Relaxed structures from a DFT study of Se on N's site at the intrinsic stacking fault on (111) in AlN (F-43m)

They can include metastable forms, forms that only their symmetry keeps from distorting, and reference structures, such as a clean host or a free molecule. Many lattices were held, and may come from another functional. Learned potentials proposed many of the starting structures, and made any amorphous part.

A periodic cell with the fault and a point defect at one site (132 Al, 131 N and 1 Se atoms, charge +1), relaxed in r2SCAN:
264
Lattice="9.2651 -5.3492 0 0 10.6984 0 0 0 27.6933" pbc="T T T"
Al 4.635 -2.676 0.035
Al 7.725 -2.676 0.041
Al 0.001 0 0.039
Al 3.089 0 0.039
Al 6.179 -0.001 0.035
Al 1.545 2.674 0.039
Al 4.631 2.673 0.041
Al 7.721 2.673 0.035
Al 6.176 5.348 0.035
Al 0.001 5.35 0.035
Al 3.09 5.351 0.035
Al 1.545 8.026 0.041
N 4.634 -2.675 1.922
N 7.723 -2.676 1.926
N 0.001 0 1.925
N 3.09 0 1.925
N 6.179 -0.001 1.922
N 1.545 2.674 1.925
N 4.633 2.674 1.926
N 7.721 2.674 1.922
N 0.001 5.35 1.922
N 3.09 5.35 1.922
N 6.177 5.349 1.922
N 1.545 8.025 1.926
Al 6.178 -3.567 2.552
Al 1.545 -0.891 2.554
Al 4.635 -0.892 2.551
Al 7.723 -0.892 2.552
Al 0.002 1.782 2.554
Al 3.089 1.782 2.554
Al 6.178 1.782 2.552
Al 1.545 4.458 2.551
Al 4.633 4.457 2.552
Al 7.721 4.457 2.551
Al 0.001 7.132 2.552
Al 3.09 7.133 2.552
N 6.178 -3.567 4.44
N 1.545 -0.891 4.443
N 4.634 -0.892 4.441
N 7.723 -0.892 4.44
N 0.001 1.782 4.443
N 3.089 1.782 4.443
N 6.177 1.782 4.44
N 1.545 4.458 4.441
N 4.633 4.457 4.44
N 7.721 4.457 4.441
N 0.001 7.132 4.44
N 3.09 7.133 4.44
Al 7.722 -4.459 5.065
Al 3.09 -1.783 5.065
Al 6.179 -1.784 5.064
Al 1.545 0.891 5.067
Al 4.633 0.891 5.065
Al 7.722 0.891 5.063
Al 0.002 3.566 5.065
Al 3.089 3.566 5.065
Al 6.177 3.565 5.064
Al 1.545 6.241 5.064
Al 4.634 6.24 5.063
Al 0.001 8.915 5.065
N 7.722 -4.459 6.957
N 3.089 -1.782 6.957
N 6.179 -1.784 6.956
N 1.545 0.891 6.959
N 4.632 0.89 6.957
N 7.721 0.891 6.954
N 0.001 3.565 6.957
N 3.088 3.565 6.957
N 6.176 3.565 6.956
N 1.545 6.242 6.956
N 4.633 6.24 6.954
N 0 8.916 6.957
Al 4.633 -2.675 7.574
Al 7.723 -2.676 7.578
Al 0.001 0 7.579
Al 3.088 0 7.579
Al 6.178 -0.001 7.574
Al 1.545 2.674 7.579
Al 4.632 2.673 7.578
Al 7.721 2.674 7.574
Al 0 5.349 7.574
Al 3.089 5.349 7.574
Al 6.177 5.349 7.574
Al 1.545 8.025 7.578
N 7.723 -2.676 9.474
N 0 0 9.477
N 3.087 0 9.477
N 6.177 0 9.467
N 1.544 2.673 9.477
N 4.63 2.673 9.474
N 7.721 2.674 9.467
N -0.001 5.349 9.467
N 3.089 5.349 9.467
N 6.176 5.349 9.467
N 1.544 8.026 9.474
N 4.632 8.023 9.467
Al 1.544 -0.89 10.097
Al 4.635 -0.893 10.084
Al 7.72 -0.891 10.086
Al 0.001 1.782 10.097
Al 3.087 1.782 10.097
Al 6.178 1.783 10.086
Al 1.544 4.46 10.084
Al 4.633 4.458 10.086
Al 7.718 4.456 10.084
Al -0.001 7.13 10.086
Al 3.089 7.13 10.086
Al 6.175 7.132 10.086
N 1.543 -0.89 12.004
N 4.636 -0.895 11.979
N 7.717 -0.89 11.982
N 0.001 1.781 12.004
N 3.085 1.781 12.004
N 6.179 1.784 11.982
N 9.264 1.779 11.982
N 1.543 4.462 11.979
N 4.634 4.459 11.982
N 7.715 4.454 11.979
N 3.088 7.128 11.982
N 6.172 7.133 11.982
Al 6.178 -1.785 12.604
Al 9.264 -1.771 12.592
Al 1.543 0.891 12.623
Al 4.643 0.885 12.592
Al 7.72 0.891 12.604
Al 3.088 3.578 12.592
Al 6.174 3.564 12.604
Al 9.254 3.559 12.592
Al 1.543 6.243 12.604
Al 4.632 6.24 12.604
Al 7.709 6.234 12.592
Al 3.098 8.908 12.592
N 6.178 -1.785 14.495
N 9.261 -1.762 14.476
N 4.652 0.882 14.476
N 7.72 0.891 14.494
N 3.09 3.588 14.476
N 6.173 3.564 14.495
N 9.246 3.553 14.476
N 1.543 6.244 14.495
N 4.631 6.24 14.494
N 7.699 6.232 14.476
N 3.105 8.902 14.476
N 1.543 0.891 14.556
Al 9.21 -3.535 15.043
Al 3.141 1.814 15.043
Al 1.543 9.744 15.043
Al 4.636 -0.894 15.102
Al 7.715 -0.886 15.105
Al 6.183 1.784 15.105
Al 9.261 1.776 15.105
Al 1.543 4.462 15.102
Al 4.636 4.463 15.105
Al 7.715 4.455 15.102
Al 3.09 7.125 15.105
Al 6.168 7.133 15.105
N 9.214 -3.538 16.926
N 3.137 1.811 16.926
N 1.543 9.749 16.926
N 4.628 -0.89 16.998
N 7.714 -0.889 16.997
N 6.181 1.786 16.997
N 9.264 1.777 16.997
N 1.543 4.453 16.998
N 4.637 4.461 16.997
N 7.723 4.459 16.998
N 3.087 7.126 16.996
N 6.17 7.135 16.997
Al 1.543 0.891 17.125
Al 6.175 -1.783 17.612
Al 9.259 -1.772 17.607
Al 4.644 0.89 17.607
Al 7.72 0.891 17.607
Al 3.092 3.577 17.607
Al 6.176 3.566 17.612
Al 9.257 3.556 17.607
Al 1.543 6.239 17.612
Al 4.631 6.24 17.607
Al 7.707 6.239 17.607
Al 3.094 8.905 17.607
Se 1.544 0.891 19.442
N 6.184 -1.788 19.515
N 9.234 -1.72 19.519
N 4.702 0.887 19.519
N 7.72 0.891 19.505
N 9.225 3.508 19.519
N 3.118 3.629 19.519
N 6.168 3.561 19.515
N 1.543 6.25 19.515
N 4.632 6.24 19.505
N 7.65 6.236 19.519
N 3.127 8.856 19.519
Al 7.72 -2.675 20.154
Al 6.23 -0.015 20.151
Al 9.25 0.054 20.151
Al 7.68 2.635 20.151
Al 4.632 2.674 20.155
Al 6.122 5.334 20.151
Al 3.102 5.403 20.151
Al 1.543 8.023 20.154
Al 4.672 7.984 20.151
Al 3.375 -0.166 20.271
Al 1.543 3.005 20.27
Al 8.977 5.183 20.27
N 4.646 -2.679 22.046
N 7.728 -2.679 22.043
N 6.187 -0.01 22.046
N 4.625 2.67 22.043
N 7.707 2.671 22.046
N 6.167 5.339 22.046
N 0.004 5.362 22.046
N 3.085 5.363 22.046
N 1.544 8.032 22.043
N 3.126 -0.022 22.104
N 1.544 2.718 22.103
N 9.227 5.327 22.103
Al 9.26 -3.563 22.697
Al 4.671 -0.914 22.733
Al 7.733 -0.895 22.686
Al 3.094 1.786 22.697
Al 6.168 1.774 22.686
Al 9.262 1.795 22.686
Al 7.682 4.435 22.733
Al 1.544 4.502 22.733
Al 4.621 4.454 22.686
Al 3.092 7.144 22.686
Al 6.186 7.123 22.686
Al 1.544 9.8 22.697
N 6.182 -3.57 24.571
N 1.545 -0.891 24.58
N 4.646 -0.899 24.6
N 7.727 -0.894 24.571
N 0.001 1.782 24.58
N 3.088 1.782 24.58
N 6.173 1.779 24.571
N 7.709 4.45 24.599
N 1.545 4.472 24.599
N 4.628 4.455 24.571
N 0 7.138 24.571
N 3.09 7.138 24.571
Al 3.09 -1.782 25.217
Al 6.19 -1.791 25.22
Al 1.545 0.891 25.216
Al 4.633 0.89 25.217
Al 7.721 0.891 25.206
Al 0.002 3.566 25.217
Al 3.088 3.566 25.217
Al 6.165 3.559 25.22
Al 4.633 6.241 25.206
Al 7.722 6.239 25.217
Al 1.545 6.255 25.219
Al -0.001 8.916 25.217
N 7.722 -4.458 27.1
N 3.089 -1.783 27.1
N 6.183 -1.786 27.101
N 1.545 0.891 27.1
N 4.633 0.891 27.1
N 7.722 0.891 27.091
N 0.001 3.566 27.1
N 3.089 3.566 27.1
N 6.173 3.563 27.101
N 1.545 6.246 27.101
N 4.634 6.241 27.091
N 0.001 8.915 27.1

A periodic cell with the fault and a point defect at one site (132 Al, 131 N and 1 Se atoms, charge +1), relaxed in r2SCAN:
264
Lattice="9.2651 -5.3492 0 0 10.6984 0 0 0 27.6933" pbc="T T T"
Al 7.722 -2.675 0.024
Al 6.232 -0.015 0.019
Al 9.25 0.056 0.019
Al 7.681 2.634 0.019
Al 4.633 2.675 0.024
Al 6.121 5.334 0.019
Al 3.104 5.405 0.019
Al 1.545 8.024 0.024
Al 4.674 7.983 0.019
Al 3.389 -0.173 0.147
Al 1.545 3.022 0.148
Al 8.965 5.176 0.147
N 4.647 -2.677 1.914
N 7.729 -2.678 1.912
N 6.187 -0.009 1.914
N 4.625 2.671 1.912
N 7.707 2.672 1.914
N 6.166 5.34 1.914
N 0.004 5.365 1.914
N 3.084 5.365 1.914
N 1.544 8.034 1.912
N 3.129 -0.022 1.978
N 1.544 2.723 1.979
N 9.224 5.327 1.978
Al 9.259 -3.561 2.569
Al 4.674 -0.914 2.605
Al 7.734 -0.894 2.555
Al 3.095 1.787 2.569
Al 6.168 1.775 2.555
Al 9.262 1.797 2.555
Al 7.68 4.435 2.606
Al 1.544 4.506 2.606
Al 4.62 4.456 2.555
Al 3.092 7.146 2.555
Al 6.186 7.124 2.555
Al 1.544 9.801 2.569
N 6.181 -3.568 4.44
N 7.727 -0.892 4.44
N 6.171 1.781 4.44
N 9.264 1.791 4.44
N 4.626 4.457 4.44
N 3.089 7.14 4.44
N 1.544 -0.889 4.45
N 4.646 -0.898 4.47
N 0 1.784 4.45
N 3.088 1.784 4.45
N 1.544 4.476 4.471
N 7.707 4.451 4.471
Al 7.721 -4.458 5.088
Al 3.09 -1.78 5.087
Al 6.19 -1.789 5.089
Al 1.544 0.893 5.087
Al 4.632 0.891 5.088
Al 7.721 0.893 5.075
Al 0.001 3.569 5.087
Al 3.086 3.569 5.087
Al 6.163 3.56 5.09
Al 9.263 3.569 5.087
Al 4.632 6.243 5.075
Al 1.544 6.258 5.09
N 7.72 -4.456 6.97
N 3.088 -1.781 6.97
N 6.182 -1.784 6.97
N 1.544 0.893 6.97
N 4.632 0.893 6.97
N 7.72 0.894 6.96
N 0 3.568 6.97
N 3.088 3.568 6.97
N 6.171 3.565 6.97
N 1.544 6.249 6.97
N 4.632 6.243 6.96
N -0.001 8.917 6.97
Al 4.634 -2.673 7.599
Al 7.723 -2.674 7.605
Al -0.001 0.002 7.603
Al 3.088 0.002 7.603
Al 6.178 0.001 7.599
Al 1.544 2.677 7.603
Al 4.629 2.675 7.605
Al 7.719 2.676 7.599
Al 0 5.353 7.599
Al 3.088 5.353 7.599
Al 6.175 5.35 7.599
Al 1.544 8.029 7.605
N 4.633 -2.674 9.485
N 7.721 -2.674 9.489
N -0.001 0.002 9.488
N 3.088 0.002 9.488
N 6.177 0.001 9.485
N 1.544 2.676 9.488
N 4.631 2.675 9.49
N 7.72 2.676 9.485
N -0.001 5.352 9.485
N 3.088 5.352 9.485
N 6.175 5.351 9.485
N 1.544 8.027 9.49
Al 6.176 -3.565 10.116
Al 1.544 -0.889 10.118
Al 4.633 -0.89 10.115
Al 7.721 -0.89 10.116
Al 0 1.784 10.118
Al 3.087 1.784 10.118
Al 6.176 1.784 10.116
Al 1.544 4.46 10.115
Al 4.631 4.459 10.116
Al 7.72 4.459 10.115
Al -0.001 7.134 10.116
Al 3.088 7.134 10.116
N 6.176 -3.566 12.004
N 1.544 -0.891 12.006
N 4.632 -0.891 12.004
N 7.72 -0.891 12.004
N 0 1.784 12.006
N 3.088 1.784 12.006
N 6.176 1.784 12.004
N 1.544 4.459 12.004
N 4.632 4.459 12.004
N 7.72 4.458 12.004
N -0.001 7.133 12.004
N 3.088 7.133 12.004
Al 7.72 -4.457 12.629
Al 3.088 -1.783 12.629
Al 6.177 -1.783 12.629
Al 1.544 0.892 12.63
Al 4.632 0.892 12.629
Al 7.72 0.892 12.629
Al -0.001 3.567 12.629
Al 3.088 3.567 12.629
Al 6.176 3.567 12.629
Al 1.544 6.242 12.629
Al 4.632 6.241 12.629
Al -0.001 8.916 12.629
N 7.72 -4.458 14.51
N 3.088 -1.784 14.51
N 6.176 -1.783 14.511
N 9.264 -1.783 14.51
N 1.544 0.891 14.511
N 4.633 0.892 14.51
N 7.72 0.891 14.51
N 3.089 3.566 14.51
N 6.176 3.566 14.511
N 1.544 6.24 14.511
N 4.632 6.241 14.51
N -0.001 8.914 14.51
Al 6.176 -3.566 15.122
Al 1.544 -0.892 15.121
Al 4.632 -0.891 15.121
Al 7.72 -0.891 15.122
Al -0.001 1.783 15.121
Al 3.088 1.783 15.121
Al 6.177 1.783 15.122
Al 1.544 4.457 15.121
Al 4.633 4.458 15.122
Al 7.721 4.458 15.121
Al -0.001 7.131 15.122
Al 3.088 7.131 15.122
N 6.175 -3.566 17.007
N 4.63 -0.891 17.004
N 7.719 -0.892 17.007
N -0.001 1.782 17.004
N 3.089 1.782 17.004
N 6.178 1.783 17.007
N 1.544 4.454 17.004
N 4.634 4.457 17.007
N 7.723 4.458 17.004
N 0 7.13 17.007
N 3.088 7.13 17.007
N 1.544 9.805 17.004
Al 7.72 -4.458 17.611
Al 6.173 -1.782 17.612
Al 9.264 -1.784 17.611
Al 1.544 0.891 17.608
Al 4.633 0.891 17.611
Al 7.721 0.891 17.617
Al 3.089 3.565 17.611
Al 6.18 3.567 17.612
Al 1.544 6.236 17.612
Al 4.632 6.24 17.617
Al 0 8.913 17.611
Al 3.088 8.913 17.611
N 7.721 -4.456 19.508
N 6.168 -1.779 19.508
N 9.262 -1.785 19.508
N 1.544 0.89 19.505
N 4.633 0.893 19.508
N 7.721 0.89 19.516
N 3.092 3.564 19.508
N 6.186 3.57 19.508
N 1.544 6.229 19.507
N 4.633 6.239 19.516
N 0.003 8.912 19.508
N 3.086 8.912 19.508
Al 7.71 -2.67 20.113
Al 3.09 -0.002 20.115
Al 6.174 0.001 20.13
Al 1.544 2.674 20.115
Al 4.644 2.68 20.113
Al 7.725 2.674 20.13
Al -0.001 5.344 20.13
Al 3.09 5.344 20.13
Al 6.179 5.351 20.13
Al 1.544 8.01 20.113
Al 4.629 8.023 20.13
Al -0.001 10.696 20.115
N 7.697 -2.662 22.006
N 0.002 0 22.017
N 3.087 0 22.017
N 6.171 0.004 22.032
N 9.264 -0.009 22.032
N 1.545 2.671 22.017
N 4.657 2.687 22.006
N 7.729 2.676 22.032
N 3.091 5.34 22.032
N 6.183 5.353 22.032
N 1.545 7.994 22.006
N 4.625 8.025 22.032
Al 6.169 -3.562 22.646
Al 9.232 -3.548 22.584
Al 4.63 -0.891 22.648
Al 7.713 -0.889 22.646
Al 3.123 1.801 22.584
Al 6.185 1.787 22.646
Al 1.545 4.453 22.648
Al 4.642 4.46 22.646
Al 7.724 4.458 22.648
Al 0.001 7.121 22.646
Al 3.088 7.121 22.646
Al 1.545 9.766 22.584
N 6.173 -3.562 24.549
N 9.227 -3.545 24.483
N 7.715 -0.891 24.549
N 3.127 1.804 24.483
N 6.182 1.788 24.549
N 4.64 4.458 24.549
N 0.003 7.125 24.549
N 3.087 7.124 24.549
N 1.545 9.761 24.483
N 4.629 -0.89 24.554
N 1.545 4.452 24.554
N 7.726 4.459 24.554
Al 1.545 0.89 24.784
Al 6.175 -1.783 25.175
Al 9.26 -1.772 25.167
Al 4.646 0.889 25.167
Al 7.722 0.89 25.166
Al 3.094 3.577 25.167
Al 6.179 3.566 25.175
Al 9.258 3.555 25.167
Al 1.545 6.237 25.175
Al 4.633 6.24 25.166
Al 7.709 6.239 25.167
Al 3.097 8.904 25.167
N 6.186 -1.788 27.078
N 9.234 -1.719 27.081
Se 1.544 0.892 27.064
N 4.703 0.887 27.081
N 7.721 0.892 27.065
N 9.226 3.507 27.08
N 3.121 3.63 27.081
N 6.169 3.561 27.078
N 4.633 6.241 27.065
N 7.651 6.236 27.081
N 1.544 6.251 27.078
N 3.128 8.857 27.081

A periodic cell with the fault and a point defect at one site (132 Al, 131 N and 1 Se atoms, charge +1), relaxed in r2SCAN:
264
Lattice="9.2651 -5.3492 0 0 10.6984 0 0 0 27.6933" pbc="T T T"
Al 4.631 -2.674 0.003
Al 4.635 2.675 0.003
Al 0.001 5.347 0.003
N 4.642 -2.68 1.907
N 7.691 -2.611 1.909
Se 0.001 0 1.894
N 3.161 -0.006 1.91
N 6.178 0 1.894
N 7.682 2.615 1.91
N 1.576 2.738 1.91
N 4.625 2.669 1.907
N 3.089 5.348 1.894
N 6.107 5.344 1.91
N 0.001 5.359 1.907
N 1.585 7.964 1.91
Al 6.178 -3.567 2.547
Al 4.69 -0.907 2.542
Al 7.707 -0.836 2.542
Al 6.137 1.742 2.542
Al 3.089 1.782 2.547
Al 4.578 4.442 2.542
Al 1.56 4.513 2.542
Al 0.001 7.132 2.547
Al 3.13 7.091 2.542
Al 1.846 -1.066 2.67
Al 0.001 2.131 2.67
Al 7.421 4.283 2.67
N 6.186 -3.571 4.435
N 4.644 -0.903 4.438
N 7.726 -0.878 4.438
N 3.082 1.778 4.435
N 6.164 1.779 4.438
N 4.623 4.446 4.438
N 1.541 4.471 4.438
N 0.001 7.141 4.435
N 3.104 7.128 4.438
N 1.586 -0.916 4.501
N 0.001 1.83 4.501
N 7.681 4.433 4.501
Al 7.716 -4.455 5.091
Al 3.13 -1.807 5.13
Al 6.191 -1.787 5.077
Al 1.551 0.894 5.091
Al 4.624 0.882 5.077
Al 7.719 0.904 5.077
Al 6.137 3.542 5.13
Al 0.001 3.613 5.13
Al 3.077 3.562 5.077
Al 4.643 6.231 5.077
Al 1.548 6.253 5.077
Al 0.001 8.908 5.091
N 7.722 -4.458 6.973
N 3.103 -1.792 6.995
N 6.184 -1.786 6.962
N 1.545 0.891 6.973
N 4.628 0.887 6.962
N 7.721 0.898 6.962
N 0.001 3.582 6.995
N 3.083 3.563 6.962
N 6.163 3.558 6.995
N 1.546 6.247 6.962
N 4.639 6.236 6.962
N 0.001 8.916 6.973
Al 4.647 -2.683 7.614
Al 7.723 -2.674 7.611
Al 0.001 0 7.61
Al 3.089 -0.002 7.611
Al 6.178 0 7.597
Al 1.544 2.675 7.611
Al 4.62 2.666 7.614
Al 7.72 2.675 7.611
Al 3.089 5.349 7.597
Al 6.178 5.347 7.611
Al 0.001 5.365 7.614
Al 1.547 8.024 7.611
N 4.639 -2.678 9.494
N 7.722 -2.675 9.493
N 0.001 0 9.492
N 3.089 -0.001 9.493
N 6.177 0 9.483
N 1.544 2.675 9.493
N 4.628 2.671 9.494
N 7.721 2.675 9.493
N 3.089 5.349 9.482
N 6.177 5.349 9.493
N 0.001 5.355 9.494
N 1.545 8.024 9.493
Al 6.18 -3.568 10.127
Al 1.545 -0.892 10.125
Al 4.635 -0.893 10.121
Al 7.721 -0.89 10.121
Al 0.001 1.783 10.125
Al 3.086 1.781 10.127
Al 6.176 1.782 10.121
Al 1.545 4.459 10.121
Al 4.631 4.457 10.121
Al 7.722 4.458 10.125
Al 0.001 7.135 10.127
Al 3.091 7.131 10.121
N 6.179 -3.567 12.01
N 1.545 -0.892 12.009
N 4.634 -0.892 12.006
N 7.722 -0.891 12.006
N 0.001 1.783 12.009
N 3.088 1.782 12.01
N 6.177 1.782 12.006
N 1.545 4.458 12.006
N 4.633 4.457 12.006
N 7.722 4.457 12.009
N 0.001 7.133 12.01
N 3.09 7.131 12.006
Al 7.722 -4.458 12.638
Al 3.09 -1.784 12.635
Al 6.178 -1.783 12.636
Al 1.545 0.891 12.638
Al 4.633 0.89 12.636
Al 7.721 0.891 12.636
Al 0.001 3.566 12.635
Al 3.089 3.566 12.636
Al 6.177 3.565 12.635
Al 1.546 6.241 12.636
Al 4.634 6.24 12.636
Al 0.001 8.915 12.638
N 7.722 -4.458 14.515
N 3.089 -1.784 14.513
N 6.177 -1.783 14.514
N 1.545 0.891 14.515
N 4.633 0.891 14.514
N 7.721 0.891 14.514
N 0.001 3.566 14.513
N 3.089 3.566 14.514
N 6.177 3.566 14.513
N 1.545 6.24 14.514
N 4.633 6.24 14.514
N 0.001 8.915 14.515
Al 6.177 -3.566 15.129
Al 1.545 -0.892 15.129
Al 4.633 -0.892 15.129
Al 7.721 -0.892 15.129
Al 0.001 1.783 15.129
Al 3.089 1.783 15.129
Al 6.177 1.783 15.129
Al 1.545 4.457 15.129
Al 4.633 4.457 15.129
Al 7.721 4.457 15.129
Al 0.001 7.132 15.129
Al 3.089 7.132 15.129
N 6.176 -3.566 17.01
N 1.544 -0.891 17.009
N 4.632 -0.891 17.01
N 7.721 -0.892 17.01
N 0 1.783 17.009
N 3.089 1.783 17.01
N 6.177 1.783 17.01
N 1.545 4.457 17.01
N 4.633 4.458 17.01
N 7.721 4.458 17.01
N 0 7.132 17.011
N 3.088 7.132 17.01
Al 7.721 -4.457 17.62
Al 3.088 -1.783 17.62
Al 6.176 -1.783 17.621
Al 1.545 0.892 17.62
Al 4.633 0.892 17.622
Al 7.721 0.891 17.622
Al 0 3.565 17.62
Al 3.089 3.566 17.622
Al 6.177 3.566 17.62
Al 1.544 6.24 17.622
Al 4.632 6.241 17.622
Al 0 8.915 17.62
N 7.72 -4.457 19.514
N 3.086 -1.782 19.513
N 6.175 -1.782 19.516
N 1.544 0.892 19.514
N 4.634 0.892 19.516
N 7.721 0.89 19.516
N 0 3.564 19.513
N 3.09 3.567 19.516
N 6.179 3.567 19.513
N 1.544 6.239 19.516
N 4.631 6.242 19.516
N 0 8.915 19.514
Al 4.629 -2.673 20.131
Al 7.72 -2.674 20.13
Al 0 0 20.129
Al 3.089 0.001 20.13
Al 6.177 0 20.136
Al 1.545 2.675 20.13
Al 4.636 2.677 20.131
Al 7.721 2.674 20.131
Al 0 5.345 20.131
Al 3.088 5.349 20.136
Al 6.176 5.35 20.131
Al 1.544 8.023 20.13
N 4.624 -2.67 22.027
N 7.718 -2.676 22.027
N 0 0 22.025
N 3.089 0.003 22.028
N 6.177 0 22.035
N 1.547 2.674 22.027
N 4.642 2.68 22.027
N 7.723 2.673 22.028
N 0 5.339 22.027
N 3.088 5.349 22.035
N 6.176 5.352 22.028
N 1.542 8.022 22.028
Al 6.166 -3.56 22.632
Al 1.545 -0.892 22.634
Al 4.63 -0.889 22.649
Al 7.72 -0.895 22.649
Al 0 1.784 22.634
Al 3.099 1.789 22.632
Al 6.181 1.784 22.649
Al 1.545 4.454 22.649
Al 4.635 4.46 22.65
Al 7.72 4.457 22.634
Al 0 7.12 22.632
Al 3.085 7.133 22.649
N 6.153 -3.552 24.526
N 1.543 -0.891 24.538
N 0 1.781 24.537
N 3.113 1.797 24.526
N 7.723 4.458 24.538
N 0 7.104 24.526
N 4.627 -0.886 24.552
N 7.719 -0.9 24.552
N 6.185 1.785 24.552
N 1.546 4.449 24.552
N 4.639 4.463 24.552
N 3.081 7.134 24.552
Al 7.687 -4.438 25.106
Al 1.578 0.911 25.106
Al 0 8.876 25.106
Al 3.086 -1.782 25.169
Al 6.169 -1.779 25.167
Al 4.64 0.897 25.167
Al 7.722 0.882 25.167
Al 0 3.563 25.169
Al 3.097 3.57 25.167
Al 6.179 3.567 25.169
Al 1.544 6.231 25.167
Al 4.625 6.246 25.167
N 7.683 -4.436 27.006
N 1.583 0.913 27.006
N 0.001 8.871 27.006
N 3.085 -1.781 27.076
N 6.17 -1.782 27.07
N 4.638 0.897 27.07
N 7.724 0.884 27.071
N 0.001 3.561 27.076
N 3.096 3.567 27.071
N 6.182 3.568 27.076
N 1.543 6.234 27.07
N 4.628 6.246 27.07
Al 0.001 0 27.308
Al 7.716 -2.662 27.689
Al 3.102 -0.002 27.689
Al 6.177 0 27.688
Al 1.55 2.686 27.689
Al 7.714 2.664 27.689
Al 3.089 5.349 27.688
Al 6.164 5.347 27.689
Al 1.553 8.013 27.689
